Relaxed structures from a DFT study of these cases:
- WF6 adsorbed on a full inhibitor layer of acetic acid (bound by AcOH + NH2* → C2H3O2* + NH3; 4.3 per nm²) on amorphous Si3N4 with 4.3 NH2 and 4.3 NH per nm²
- the reaction WF6 → WF5* + F* at a full inhibitor layer of acetic acid (bound by AcOH + NH2* → C2H3O2* + NH3; 4.3 per nm²) on amorphous Si3N4 with 4.3 NH2 and 4.3 NH per nm²
- the reaction N-H* + WF6 → N-WF5* + HF at a full inhibitor layer of acetic acid (bound by AcOH + NH2* → C2H3O2* + NH3; 4.3 per nm²) on amorphous Si3N4 with 4.3 NH2 and 4.3 NH per nm²
- the reaction [C2H3O2]* + WF6 → F* + [C2H3O2]WF5 at a full inhibitor layer of acetic acid (bound by AcOH + NH2* → C2H3O2* + NH3; 4.3 per nm²) on amorphous Si3N4 with 4.3 NH2 and 4.3 NH per nm²
- WF6 adsorbed on a full inhibitor layer of acetic acid (bound by AcOH + NH2* → C2H3O2* + NH3; 4.3 per nm²), less one molecule per cell, on amorphous Si3N4 with 4.3 NH2 and 4.3 NH per nm²
- the reaction WF6 → WF5* + F* at a full inhibitor layer of acetic acid (bound by AcOH + NH2* → C2H3O2* + NH3; 4.3 per nm²), less one molecule per cell, on amorphous Si3N4 with 4.3 NH2 and 4.3 NH per nm²
- the reaction N-H* + WF6 → N-WF5* + HF at a full inhibitor layer of acetic acid (bound by AcOH + NH2* → C2H3O2* + NH3; 4.3 per nm²), less one molecule per cell, on amorphous Si3N4 with 4.3 NH2 and 4.3 NH per nm²
- the reaction [C2H3O2]* + WF6 → F* + [C2H3O2]WF5 at a full inhibitor layer of acetic acid (bound by AcOH + NH2* → C2H3O2* + NH3; 4.3 per nm²), less one molecule per cell, on amorphous Si3N4 with 4.3 NH2 and 4.3 NH per nm²

They can include metastable forms and reference structures, such as a clean host or a free molecule. Learned potentials proposed many of the starting structures, and made any amorphous part.

A slab (C8H32N42O8Si31), relaxed in r2SCAN+rVV10 with the first 39 atoms held:
121
Lattice="10.7284 0 0 0.5929 10.8538 0 0 0 25" pbc="T T F"
H 2.188 4.547 6
H 5.754 2.33 6.18
H 10.494 4.261 6.169
H 3.997 7.335 6.398
H 6.981 8.052 6.418
H 3.483 2.948 6.589
H 6.258 10.457 6.727
H 5.228 4.859 6.786
Si 1.007 4.577 6.898
H 1.956 8.568 7.009
H 10.335 1.802 7.179
N 3.734 6.919 7.282
Si 5.192 1.868 7.478
N 3.711 2.662 7.536
N 8.811 6.255 7.483
H 2.967 10.382 7.474
N 5.474 0.144 7.553
H 8.732 0.884 7.606
H 11.187 8.916 7.608
N 0.959 6.191 7.706
Si 7.428 7.49 7.714
N 8.138 0.096 7.828
Si 4.791 5.75 7.882
Si 2.231 7.385 7.867
N 10.335 8.554 8.019
N 1.193 3.546 8.275
Si 10.277 6.88 8.401
N 3.258 10.443 8.433
Si 10.619 2.415 8.501
N 6.178 6.616 8.522
Si 6.697 0.455 8.707
N 6.376 2.136 8.839
Si 2.889 3.427 8.774
Si 9.291 9.658 8.783
Si 8.696 4.95 8.914
N 7.897 8.588 8.904
N 9.094 3.269 8.985
N 3.942 4.813 9.137
N 2.371 7.853 9.543
Si 2.26 0.795 9.617
N 0.539 1.142 9.568
Si 3.483 9.262 9.636
Si 7.491 3.034 9.837
N 9.797 5.962 9.787
N 7.271 4.742 9.883
N 3.085 2.262 9.991
N 4.979 8.637 10.028
Si 6.638 8.917 10.035
Si 6.419 6.197 10.212
N 7.106 10.528 10.34
N 9.645 10.517 10.317
Si 3.934 5.091 10.83
N 3.411 10.559 10.813
Si 10.519 0.272 10.907
Si 1.964 7.07 11.103
N 7.054 7.58 11.077
N 5.011 6.291 11.241
N 2.302 5.341 11.272
Si 10.039 5.74 11.445
N 7.755 2.481 11.467
Si 8.424 10.316 11.512
Si 3.672 2.451 11.607
N 4.661 3.796 11.63
Si 4.694 7.941 11.639
N 0.955 9.688 11.626
N 11.108 7.053 11.745
N 10.522 4.102 11.807
N 3.028 7.997 12.146
N 4.745 1.255 12.181
N 10.487 1.367 12.28
Si 9.398 2.76 12.322
Si 1.44 4.225 12.304
Si 4.373 10.707 12.263
Si 10.639 8.565 12.433
N 8.958 8.846 12.374
Si 6.446 1.725 12.506
N 2.224 2.701 12.547
N 8.718 5.995 12.505
Si 7.942 7.484 12.497
H 4.908 4.098 12.569
N 5.263 9.277 12.609
N 7.363 0.355 12.875
Si 2.132 9.364 12.851
Si 1.289 1.397 13.192
N 2.929 10.839 13.32
H 8.759 5.487 13.383
H 5.636 9.172 13.542
O 6.202 2.765 13.813
H 7.945 10.753 13.773
N 8.944 3.042 13.931
O 1.337 4.9 13.87
O 6.999 7.557 13.89
N 0.864 8.781 13.881
O 3.537 5.273 14.142
H 8.134 3.58 14.187
H 9.65 3.015 14.647
C 2.401 5.297 14.57
H 0.974 8.071 14.59
O 0.739 1.788 14.728
C 5.828 2.243 15.011
C 6.959 6.778 14.991
O 5.714 1.054 15.188
O 7.761 5.905 15.226
H 4.881 6.902 15.307
H 4.916 4.042 15.648
O 2.655 2.448 15.718
C 1.473 2.221 15.773
C 5.796 7.135 15.86
C 5.622 3.306 16.036
C 2.055 5.763 15.955
H 0.984 5.907 16.084
H 5.8 8.205 16.074
H 6.568 3.825 16.21
H 2.596 6.682 16.181
H 2.402 4.997 16.653
H 10.639 3.224 16.814
H 5.823 6.56 16.781
C 0.614 2.405 16.99
H 5.245 2.864 16.953
H 10.749 1.508 17.165
H 1.23 2.635 17.854

A slab (C8H32N42O8Si31), relaxed in r2SCAN+rVV10 with the first 39 atoms held:
121
Lattice="10.7284 0 0 0.5929 10.8538 0 0 0 25" pbc="T T F"
H 2.188 4.547 6
H 5.754 2.33 6.18
H 10.494 4.261 6.169
H 3.997 7.335 6.398
H 6.981 8.052 6.418
H 3.483 2.948 6.589
H 6.258 10.457 6.727
H 5.228 4.859 6.786
Si 1.007 4.577 6.898
H 1.956 8.568 7.009
H 10.335 1.802 7.179
N 3.734 6.919 7.282
Si 5.192 1.868 7.478
N 3.711 2.662 7.536
N 8.811 6.255 7.483
H 2.967 10.382 7.474
N 5.474 0.144 7.553
H 8.732 0.884 7.606
H 11.187 8.916 7.608
N 0.959 6.191 7.706
Si 7.428 7.49 7.714
N 8.138 0.096 7.828
Si 4.791 5.75 7.882
Si 2.231 7.385 7.867
N 10.335 8.554 8.019
N 1.193 3.546 8.275
Si 10.277 6.88 8.401
N 3.258 10.443 8.433
Si 10.619 2.415 8.501
N 6.178 6.616 8.522
Si 6.697 0.455 8.707
N 6.376 2.136 8.839
Si 2.889 3.427 8.774
Si 9.291 9.658 8.783
Si 8.696 4.95 8.914
N 7.897 8.588 8.904
N 9.094 3.269 8.985
N 3.942 4.813 9.137
N 2.371 7.853 9.543
Si 2.259 0.796 9.615
N 0.538 1.141 9.566
Si 3.48 9.262 9.638
Si 7.491 3.034 9.837
N 9.799 5.96 9.786
N 7.271 4.742 9.884
N 3.086 2.261 9.989
N 4.977 8.64 10.033
Si 6.637 8.917 10.037
Si 6.421 6.199 10.214
N 7.103 10.529 10.341
N 9.641 10.517 10.318
Si 3.932 5.093 10.829
N 3.409 10.562 10.815
Si 10.524 0.26 10.9
Si 1.959 7.072 11.099
N 7.059 7.582 11.078
N 5.011 6.293 11.241
N 2.299 5.343 11.269
Si 10.038 5.741 11.446
N 7.752 2.473 11.466
Si 8.421 10.324 11.514
Si 3.667 2.452 11.607
N 4.656 3.797 11.634
Si 4.686 7.941 11.642
N 0.961 9.666 11.597
N 11.104 7.061 11.735
N 10.52 4.098 11.802
N 3.022 7.998 12.141
N 4.735 1.255 12.188
N 10.482 1.356 12.278
Si 9.397 2.759 12.318
Si 1.437 4.227 12.302
Si 4.365 10.705 12.267
Si 10.63 8.564 12.434
N 8.952 8.856 12.393
Si 6.436 1.725 12.504
N 2.217 2.699 12.541
N 8.718 6.001 12.503
Si 7.94 7.486 12.503
H 4.895 4.1 12.575
N 5.259 9.275 12.615
Si 2.126 9.359 12.847
N 7.363 0.363 12.881
Si 1.282 1.399 13.188
N 2.914 10.833 13.327
H 8.739 5.474 13.37
H 5.592 9.16 13.562
O 6.201 2.768 13.811
H 7.884 10.731 13.761
N 8.944 3.073 13.926
O 1.318 4.904 13.86
O 6.999 7.555 13.898
N 0.888 8.693 13.879
H 8.088 3.554 14.146
O 3.508 5.317 14.135
C 2.367 5.363 14.548
H 9.674 3.265 14.593
O 0.741 1.792 14.727
H 0.61 9.106 14.755
C 5.822 2.247 15.009
C 6.953 6.755 14.985
O 5.705 1.057 15.184
O 7.749 5.872 15.202
H 4.882 6.796 15.327
C 1.503 2.251 15.742
O 2.688 2.449 15.657
H 4.887 4.028 15.654
C 1.995 5.912 15.893
C 5.79 7.096 15.86
C 5.616 3.31 16.033
H 0.925 6.086 15.974
H 5.745 8.172 16.034
H 2.538 6.84 16.063
H 6.554 3.848 16.187
H 2.314 5.189 16.648
H 10.722 3.336 16.779
H 5.854 6.555 16.8
C 0.675 2.503 16.968
H 5.262 2.866 16.958
H 10.785 1.633 17.189
H 1.318 2.743 17.81

A slab (C8F6H32N42O8Si31W), relaxed in r2SCAN+rVV10 with the first 39 atoms held:
128
Lattice="10.7284 0 0 0.5929 10.8538 0 0 0 25" pbc="T T F"
H 2.188 4.547 6
H 5.754 2.33 6.18
H 10.494 4.261 6.169
H 3.997 7.335 6.398
H 6.981 8.052 6.418
H 3.483 2.948 6.589
H 6.258 10.457 6.727
H 5.228 4.859 6.786
Si 1.007 4.577 6.898
H 1.956 8.568 7.009
H 10.335 1.802 7.179
N 3.734 6.919 7.282
Si 5.192 1.868 7.478
N 3.711 2.662 7.536
N 8.811 6.255 7.483
H 2.967 10.382 7.474
N 5.474 0.144 7.553
H 8.732 0.884 7.606
H 11.187 8.916 7.608
N 0.959 6.191 7.706
Si 7.428 7.49 7.714
N 8.138 0.096 7.828
Si 4.791 5.75 7.882
Si 2.231 7.385 7.867
N 10.335 8.554 8.019
N 1.193 3.546 8.275
Si 10.277 6.88 8.401
N 3.258 10.443 8.433
Si 10.619 2.415 8.501
N 6.178 6.616 8.522
Si 6.697 0.455 8.707
N 6.376 2.136 8.839
Si 2.889 3.427 8.774
Si 9.291 9.658 8.783
Si 8.696 4.95 8.914
N 7.897 8.588 8.904
N 9.094 3.269 8.985
N 3.942 4.813 9.137
N 2.371 7.853 9.543
Si 2.263 0.793 9.618
N 0.542 1.145 9.557
Si 3.484 9.26 9.634
Si 7.487 3.036 9.845
N 9.804 5.958 9.794
N 7.27 4.745 9.881
N 3.088 2.257 9.983
N 4.976 8.635 10.026
Si 6.633 8.92 10.033
Si 6.417 6.199 10.213
N 7.102 10.531 10.337
N 9.639 10.528 10.306
Si 3.939 5.079 10.833
N 3.406 10.551 10.819
Si 10.508 0.294 10.883
Si 1.981 7.049 11.095
N 7.033 7.59 11.084
N 5.007 6.288 11.237
N 2.305 5.328 11.275
N 7.754 2.491 11.48
Si 10.042 5.738 11.459
Si 8.418 10.323 11.504
Si 3.676 2.443 11.598
N 4.672 3.784 11.628
Si 4.71 7.938 11.645
N 0.954 9.691 11.574
N 0.397 7.052 11.745
N 10.535 4.117 11.867
N 3.025 7.992 12.137
N 4.746 1.245 12.154
N 10.47 1.368 12.262
Si 9.403 2.769 12.311
Si 10.623 8.571 12.333
N 8.961 8.842 12.328
Si 4.374 10.707 12.278
Si 1.47 4.226 12.354
Si 6.434 1.705 12.52
N 2.228 2.679 12.536
N 8.713 6.009 12.495
Si 7.928 7.491 12.504
H 4.901 4.089 12.573
N 5.249 9.274 12.622
Si 2.15 9.374 12.777
N 7.357 0.333 12.869
Si 1.275 1.398 13.2
N 2.902 10.829 13.312
H 8.697 5.51 13.379
H 5.679 9.195 13.534
N 0.846 8.777 13.843
H 8.116 10.843 13.807
O 6.231 2.68 13.865
O 1.454 4.827 13.936
O 7.019 7.591 13.897
N 8.961 3.085 13.964
H 8.094 3.594 14.107
O 3.67 5.17 14.074
H 9.701 3.551 14.479
C 2.592 5.073 14.624
O 0.667 1.804 14.684
H 8.72 1.803 14.882
C 6.86 6.729 14.938
O 5.427 0.908 15.004
C 5.721 2.074 14.999
O 7.441 5.674 15.013
F 10.54 6.766 15.27
F 8.477 1.079 15.5
H 4.905 7.345 15.454
F 9.362 9.006 15.48
W 11.14 8.501 15.649
C 1.391 2.014 15.816
O 2.595 1.995 15.816
H 5.16 3.951 15.804
C 5.885 7.261 15.932
F 2.208 8.047 15.914
C 5.63 3.025 16.137
C 2.412 5.165 16.103
H 6.184 8.262 16.246
F 0.802 10.21 16.247
H 1.382 5.365 16.384
H 6.644 3.274 16.459
H 2.722 4.204 16.519
H 3.069 5.932 16.502
H 10.768 3.288 16.826
H 5.822 6.594 16.787
H 5.075 2.566 16.948
H 10.428 1.579 17.03
C 0.505 2.31 16.98
F 10.929 7.979 17.452
H 1.086 2.33 17.897

A slab (C8F5H31N42O8Si31W), relaxed in r2SCAN+rVV10 with the first 39 atoms held:
126
Lattice="10.7284 0 0 0.5929 10.8538 0 0 0 25" pbc="T T F"
H 2.188 4.547 6
H 5.754 2.33 6.18
H 10.494 4.261 6.169
H 3.997 7.335 6.398
H 6.981 8.052 6.418
H 3.483 2.948 6.589
H 6.258 10.457 6.727
H 5.228 4.859 6.786
Si 1.007 4.577 6.898
H 1.956 8.568 7.009
H 10.335 1.802 7.179
N 3.734 6.919 7.282
Si 5.192 1.868 7.478
N 3.711 2.662 7.536
N 8.811 6.255 7.483
H 2.967 10.382 7.474
N 5.474 0.144 7.553
H 8.732 0.884 7.606
H 11.187 8.916 7.608
N 0.959 6.191 7.706
Si 7.428 7.49 7.714
N 8.138 0.096 7.828
Si 4.791 5.75 7.882
Si 2.231 7.385 7.867
N 10.335 8.554 8.019
N 1.193 3.546 8.275
Si 10.277 6.88 8.401
N 3.258 10.443 8.433
Si 10.619 2.415 8.501
N 6.178 6.616 8.522
Si 6.697 0.455 8.707
N 6.376 2.136 8.839
Si 2.889 3.427 8.774
Si 9.291 9.658 8.783
Si 8.696 4.95 8.914
N 7.897 8.588 8.904
N 9.094 3.269 8.985
N 3.942 4.813 9.137
N 2.371 7.853 9.543
Si 2.263 0.794 9.619
N 0.543 1.147 9.561
Si 3.485 9.26 9.633
Si 7.488 3.034 9.846
N 9.801 5.961 9.794
N 7.271 4.743 9.882
N 3.092 2.256 9.985
N 4.976 8.635 10.027
Si 6.634 8.915 10.033
Si 6.417 6.196 10.213
N 7.097 10.529 10.334
N 9.636 10.537 10.309
Si 3.937 5.079 10.832
N 3.407 10.551 10.819
Si 10.507 0.303 10.89
Si 1.979 7.046 11.093
N 7.036 7.584 11.083
N 5.005 6.287 11.236
N 2.302 5.328 11.269
N 7.753 2.483 11.477
Si 10.04 5.731 11.458
Si 8.411 10.334 11.501
Si 3.678 2.444 11.604
N 4.673 3.784 11.623
Si 4.705 7.936 11.642
N 0.952 9.691 11.567
N 0.394 7.053 11.742
N 10.534 4.11 11.85
N 3.021 7.99 12.137
N 4.747 1.248 12.181
N 10.48 1.365 12.278
Si 9.393 2.764 12.348
Si 1.46 4.226 12.344
Si 10.616 8.573 12.319
N 8.955 8.846 12.325
Si 4.377 10.706 12.274
Si 6.446 1.724 12.531
N 2.229 2.685 12.537
N 8.718 6.006 12.505
Si 7.93 7.486 12.504
H 4.912 4.088 12.566
N 5.251 9.271 12.619
Si 2.15 9.376 12.767
N 7.36 0.344 12.877
Si 1.282 1.401 13.198
N 2.905 10.826 13.313
H 8.732 5.498 13.385
H 5.652 9.174 13.541
O 6.189 2.747 13.837
N 0.842 8.783 13.841
H 7.971 10.745 13.779
O 1.454 4.849 13.921
O 7.017 7.603 13.895
N 8.928 3.024 13.952
O 3.668 5.218 14.056
H 8.14 3.597 14.205
C 2.585 5.122 14.599
O 0.72 1.807 14.712
H 9.636 2.987 14.667
C 5.817 2.176 15.023
C 6.874 6.766 14.958
O 5.699 0.981 15.139
O 7.474 5.726 15.064
F 10.469 6.824 15.28
F 9.306 9.093 15.413
H 4.913 7.39 15.453
W 11.079 8.555 15.633
O 2.717 2.062 15.707
H 5.032 4.016 15.718
C 1.515 2.06 15.782
C 5.89 7.31 15.938
F 2.141 8.157 15.99
C 5.632 3.189 16.097
C 2.4 5.247 16.077
H 6.189 8.314 16.243
F 0.679 10.295 16.206
H 6.607 3.605 16.36
H 1.365 5.429 16.351
H 2.731 4.303 16.516
H 3.04 6.036 16.46
H 10.856 3.273 16.832
H 5.82 6.655 16.801
C 0.709 2.364 17.003
H 5.168 2.723 16.96
H 10.734 1.554 17.188
F 10.811 8.075 17.444
H 1.363 2.505 17.859

A slab (C8H32N42O8Si31), relaxed in r2SCAN+rVV10 with the first 39 atoms held:
121
Lattice="10.7284 0 0 0.5929 10.8538 0 0 0 25" pbc="T T F"
H 2.188 4.547 6
H 5.754 2.33 6.18
H 10.494 4.261 6.169
H 3.997 7.335 6.398
H 6.981 8.052 6.418
H 3.483 2.948 6.589
H 6.258 10.457 6.727
H 5.228 4.859 6.786
Si 1.007 4.577 6.898
H 1.956 8.568 7.009
H 10.335 1.802 7.179
N 3.734 6.919 7.282
Si 5.192 1.868 7.478
N 3.711 2.662 7.536
N 8.811 6.255 7.483
H 2.967 10.382 7.474
N 5.474 0.144 7.553
H 8.732 0.884 7.606
H 11.187 8.916 7.608
N 0.959 6.191 7.706
Si 7.428 7.49 7.714
N 8.138 0.096 7.828
Si 4.791 5.75 7.882
Si 2.231 7.385 7.867
N 10.335 8.554 8.019
N 1.193 3.546 8.275
Si 10.277 6.88 8.401
N 3.258 10.443 8.433
Si 10.619 2.415 8.501
N 6.178 6.616 8.522
Si 6.697 0.455 8.707
N 6.376 2.136 8.839
Si 2.889 3.427 8.774
Si 9.291 9.658 8.783
Si 8.696 4.95 8.914
N 7.897 8.588 8.904
N 9.094 3.269 8.985
N 3.942 4.813 9.137
N 2.371 7.853 9.543
Si 2.263 0.797 9.618
N 0.541 1.142 9.568
Si 3.484 9.262 9.635
Si 7.495 3.032 9.833
N 9.793 5.964 9.788
N 7.271 4.74 9.883
N 3.083 2.265 9.997
N 4.98 8.638 10.03
Si 6.64 8.913 10.038
Si 6.418 6.193 10.211
N 7.104 10.526 10.341
N 9.645 10.522 10.316
Si 3.928 5.091 10.83
N 3.416 10.56 10.81
Si 10.523 0.272 10.905
Si 1.96 7.07 11.103
N 7.06 7.572 11.073
N 5.008 6.291 11.237
N 2.294 5.339 11.269
Si 10.033 5.747 11.446
N 7.766 2.471 11.453
Si 8.425 10.332 11.511
Si 3.664 2.454 11.619
N 4.653 3.799 11.639
Si 4.689 7.939 11.637
N 0.957 9.686 11.62
N 11.103 7.058 11.744
N 10.512 4.112 11.815
N 3.026 7.994 12.147
N 4.746 1.26 12.19
N 10.49 1.359 12.284
Si 9.423 2.761 12.326
Si 1.435 4.231 12.319
Si 4.378 10.706 12.261
Si 10.633 8.572 12.429
N 8.95 8.857 12.374
Si 6.452 1.741 12.498
N 8.715 6 12.517
Si 7.937 7.49 12.497
N 2.215 2.703 12.562
H 4.892 4.109 12.579
N 5.274 9.273 12.606
Si 2.132 9.363 12.849
N 7.388 0.383 12.887
Si 1.291 1.388 13.211
N 2.94 10.831 13.317
H 8.822 5.57 13.431
H 5.58 9.149 13.561
H 7.831 10.704 13.732
O 6.233 2.783 13.809
O 1.343 4.934 13.867
O 7.001 7.562 13.896
N 0.858 8.79 13.877
N 9.075 3.062 13.972
O 3.545 5.3 14.129
H 8.294 3.663 14.196
H 9.033 2.229 14.545
C 2.409 5.344 14.556
H 0.963 8.088 14.595
O 0.741 1.708 14.75
C 5.838 2.269 15.003
C 6.978 6.778 14.994
O 5.73 1.078 15.186
O 7.793 5.912 15.218
H 4.904 6.862 15.335
H 4.895 4.056 15.623
O 2.551 2.62 15.731
C 1.379 2.33 15.756
C 2.063 5.858 15.924
C 5.82 7.116 15.876
C 5.609 3.333 16.021
H 0.989 5.96 16.062
H 2.566 6.81 16.099
H 5.808 8.187 16.086
H 6.547 3.866 16.201
H 10.424 3.351 16.513
H 2.454 5.139 16.648
H 5.87 6.545 16.8
C 0.436 2.635 16.879
H 5.23 2.89 16.937
H 10.622 1.733 17.168
H 0.973 3.046 17.73

A slab (C8F6H32N42O8Si31W), relaxed in r2SCAN+rVV10 with the first 39 atoms held:
128
Lattice="10.7284 0 0 0.5929 10.8538 0 0 0 25" pbc="T T F"
H 2.188 4.547 6
H 5.754 2.33 6.18
H 10.494 4.261 6.169
H 3.997 7.335 6.398
H 6.981 8.052 6.418
H 3.483 2.948 6.589
H 6.258 10.457 6.727
H 5.228 4.859 6.786
Si 1.007 4.577 6.898
H 1.956 8.568 7.009
H 10.335 1.802 7.179
N 3.734 6.919 7.282
Si 5.192 1.868 7.478
N 3.711 2.662 7.536
N 8.811 6.255 7.483
H 2.967 10.382 7.474
N 5.474 0.144 7.553
H 8.732 0.884 7.606
H 11.187 8.916 7.608
N 0.959 6.191 7.706
Si 7.428 7.49 7.714
N 8.138 0.096 7.828
Si 4.791 5.75 7.882
Si 2.231 7.385 7.867
N 10.335 8.554 8.019
N 1.193 3.546 8.275
Si 10.277 6.88 8.401
N 3.258 10.443 8.433
Si 10.619 2.415 8.501
N 6.178 6.616 8.522
Si 6.697 0.455 8.707
N 6.376 2.136 8.839
Si 2.889 3.427 8.774
Si 9.291 9.658 8.783
Si 8.696 4.95 8.914
N 7.897 8.588 8.904
N 9.094 3.269 8.985
N 3.942 4.813 9.137
N 2.371 7.853 9.543
Si 2.227 0.797 9.616
N 0.516 1.12 9.611
Si 3.465 9.268 9.635
Si 7.494 3.037 9.834
N 9.795 5.97 9.789
N 7.266 4.743 9.875
N 3.082 2.253 9.979
N 4.975 8.688 10.019
Si 6.637 8.925 10.022
Si 6.396 6.187 10.202
N 7.149 10.532 10.322
N 9.739 10.407 10.369
Si 3.907 5.11 10.823
N 3.318 10.545 10.828
Si 10.554 0.223 11.052
Si 1.954 7.102 11.109
N 6.982 7.583 11.073
N 4.98 6.309 11.21
N 2.281 5.378 11.261
Si 10.027 5.753 11.449
N 7.777 2.486 11.456
Si 8.431 10.303 11.507
Si 3.686 2.478 11.582
N 4.666 3.827 11.61
Si 4.718 7.959 11.622
N 11.099 7.082 11.748
N 10.523 4.133 11.826
N 4.776 1.272 12.103
N 3.033 8.032 12.108
N 0.841 9.691 12.192
Si 4.38 10.753 12.236
N 10.525 1.419 12.307
Si 9.411 2.785 12.333
Si 1.445 4.269 12.316
N 8.838 8.827 12.331
Si 6.469 1.737 12.494
N 2.252 2.761 12.522
N 8.686 6.004 12.484
Si 7.852 7.463 12.501
H 4.911 4.119 12.554
Si 10.47 8.447 12.563
N 5.233 9.307 12.614
N 7.387 0.366 12.86
Si 2.309 9.365 13.024
Si 1.333 1.477 13.204
N 2.396 0.098 13.303
H 8.731 5.511 13.372
H 5.641 9.228 13.535
O 6.192 2.772 13.791
H 7.951 10.761 13.757
N 8.942 3.022 13.94
O 1.367 4.905 13.89
O 6.91 7.509 13.884
O 3.536 5.455 14.097
F 10.479 8.03 14.111
H 8.184 3.623 14.218
C 2.435 5.295 14.593
H 2.796 7.797 14.649
O 0.805 1.906 14.727
H 9.635 2.894 14.661
N 2.282 8.68 14.663
C 5.817 2.218 14.98
C 6.911 6.721 14.99
O 5.677 1.025 15.106
O 7.648 5.776 15.13
H 4.9 6.949 15.53
F 11.21 10.333 15.454
O 2.78 2.532 15.593
C 1.606 2.313 15.74
H 5.023 4.049 15.689
C 5.661 3.242 16.049
C 2.148 5.51 16.042
C 5.877 7.165 15.97
H 5.939 8.24 16.143
H 1.1 5.73 16.223
H 6.64 3.676 16.269
H 2.783 6.293 16.443
W 1.715 9.323 16.385
F 2.923 10.729 16.425
H 2.426 4.591 16.558
F 0.515 7.967 16.771
H 5.234 2.783 16.935
H 10.869 3.327 16.891
H 5.98 6.619 16.904
C 0.83 2.486 17.007
H 0.231 1.599 17.207
F 3.01 8.3 17.232
H 1.503 2.678 17.838
F 1.063 10.111 17.974

A slab (C8H32N42O8Si31), relaxed in r2SCAN+rVV10 with the first 39 atoms held:
121
Lattice="10.7284 0 0 0.5929 10.8538 0 0 0 25" pbc="T T F"
H 2.188 4.547 6
H 5.754 2.33 6.18
H 10.494 4.261 6.169
H 3.997 7.335 6.398
H 6.981 8.052 6.418
H 3.483 2.948 6.589
H 6.258 10.457 6.727
H 5.228 4.859 6.786
Si 1.007 4.577 6.898
H 1.956 8.568 7.009
H 10.335 1.802 7.179
N 3.734 6.919 7.282
Si 5.192 1.868 7.478
N 3.711 2.662 7.536
N 8.811 6.255 7.483
H 2.967 10.382 7.474
N 5.474 0.144 7.553
H 8.732 0.884 7.606
H 11.187 8.916 7.608
N 0.959 6.191 7.706
Si 7.428 7.49 7.714
N 8.138 0.096 7.828
Si 4.791 5.75 7.882
Si 2.231 7.385 7.867
N 10.335 8.554 8.019
N 1.193 3.546 8.275
Si 10.277 6.88 8.401
N 3.258 10.443 8.433
Si 10.619 2.415 8.501
N 6.178 6.616 8.522
Si 6.697 0.455 8.707
N 6.376 2.136 8.839
Si 2.889 3.427 8.774
Si 9.291 9.658 8.783
Si 8.696 4.95 8.914
N 7.897 8.588 8.904
N 9.094 3.269 8.985
N 3.942 4.813 9.137
N 2.371 7.853 9.543
Si 2.258 0.797 9.616
N 0.538 1.146 9.575
Si 3.476 9.263 9.64
Si 7.492 3.032 9.836
N 9.801 5.959 9.78
N 7.271 4.74 9.885
N 3.087 2.262 9.989
N 4.976 8.648 10.03
Si 6.635 8.92 10.033
Si 6.42 6.199 10.214
N 7.107 10.531 10.341
N 9.649 10.521 10.314
Si 3.935 5.086 10.83
N 3.401 10.563 10.816
Si 10.521 0.272 10.914
Si 1.967 7.068 11.107
N 7.031 7.593 11.086
N 5.008 6.289 11.233
N 2.308 5.339 11.28
Si 10.035 5.748 11.44
N 7.758 2.461 11.464
Si 8.432 10.317 11.505
Si 3.665 2.449 11.608
N 4.659 3.793 11.644
Si 4.707 7.941 11.638
N 0.949 9.689 11.64
N 11.107 7.054 11.735
N 10.527 4.105 11.787
N 3.035 7.995 12.144
N 4.739 1.252 12.181
N 10.468 1.369 12.291
Si 9.413 2.794 12.3
Si 1.441 4.225 12.311
Si 4.359 10.704 12.268
Si 10.636 8.556 12.441
N 8.956 8.845 12.366
Si 6.44 1.711 12.486
N 2.22 2.692 12.547
N 8.71 6.002 12.481
Si 7.934 7.486 12.501
H 4.88 4.105 12.588
N 5.265 9.282 12.62
N 7.396 0.369 12.889
Si 2.132 9.351 12.857
Si 1.275 1.402 13.219
H 8.587 5.296 13.206
N 2.919 10.834 13.329
H 5.507 9.141 13.592
H 7.778 10.657 13.7
O 6.251 2.702 13.847
N 9.003 3.352 13.863
O 1.281 4.89 13.861
O 6.95 7.5 13.869
N 0.871 8.752 13.882
O 3.472 5.066 14.315
H 8.274 2.945 14.421
H 9.75 3.727 14.434
H 9.388 0.484 14.641
H 0.96 8.027 14.579
O 0.922 1.922 14.747
C 2.314 5.121 14.682
C 5.787 2.156 15.001
O 5.576 0.971 15.121
C 7.454 7.324 15.115
O 8.639 7.253 15.33
C 9.883 0.519 15.615
C 10.711 1.754 15.712
H 4.938 3.964 15.709
H 11.112 10.487 15.654
H 5.599 6.542 15.811
C 5.609 3.182 16.071
C 1.868 5.411 16.077
H 1.032 6.112 16.078
C 6.366 7.247 16.139
H 5.887 8.227 16.22
H 6.573 3.652 16.284
H 9.151 0.5 16.418
H 1.48 4.48 16.503
O 10.61 2.59 16.574
H 2.694 5.784 16.675
H 5.217 2.717 16.97
H 6.774 6.964 17.104
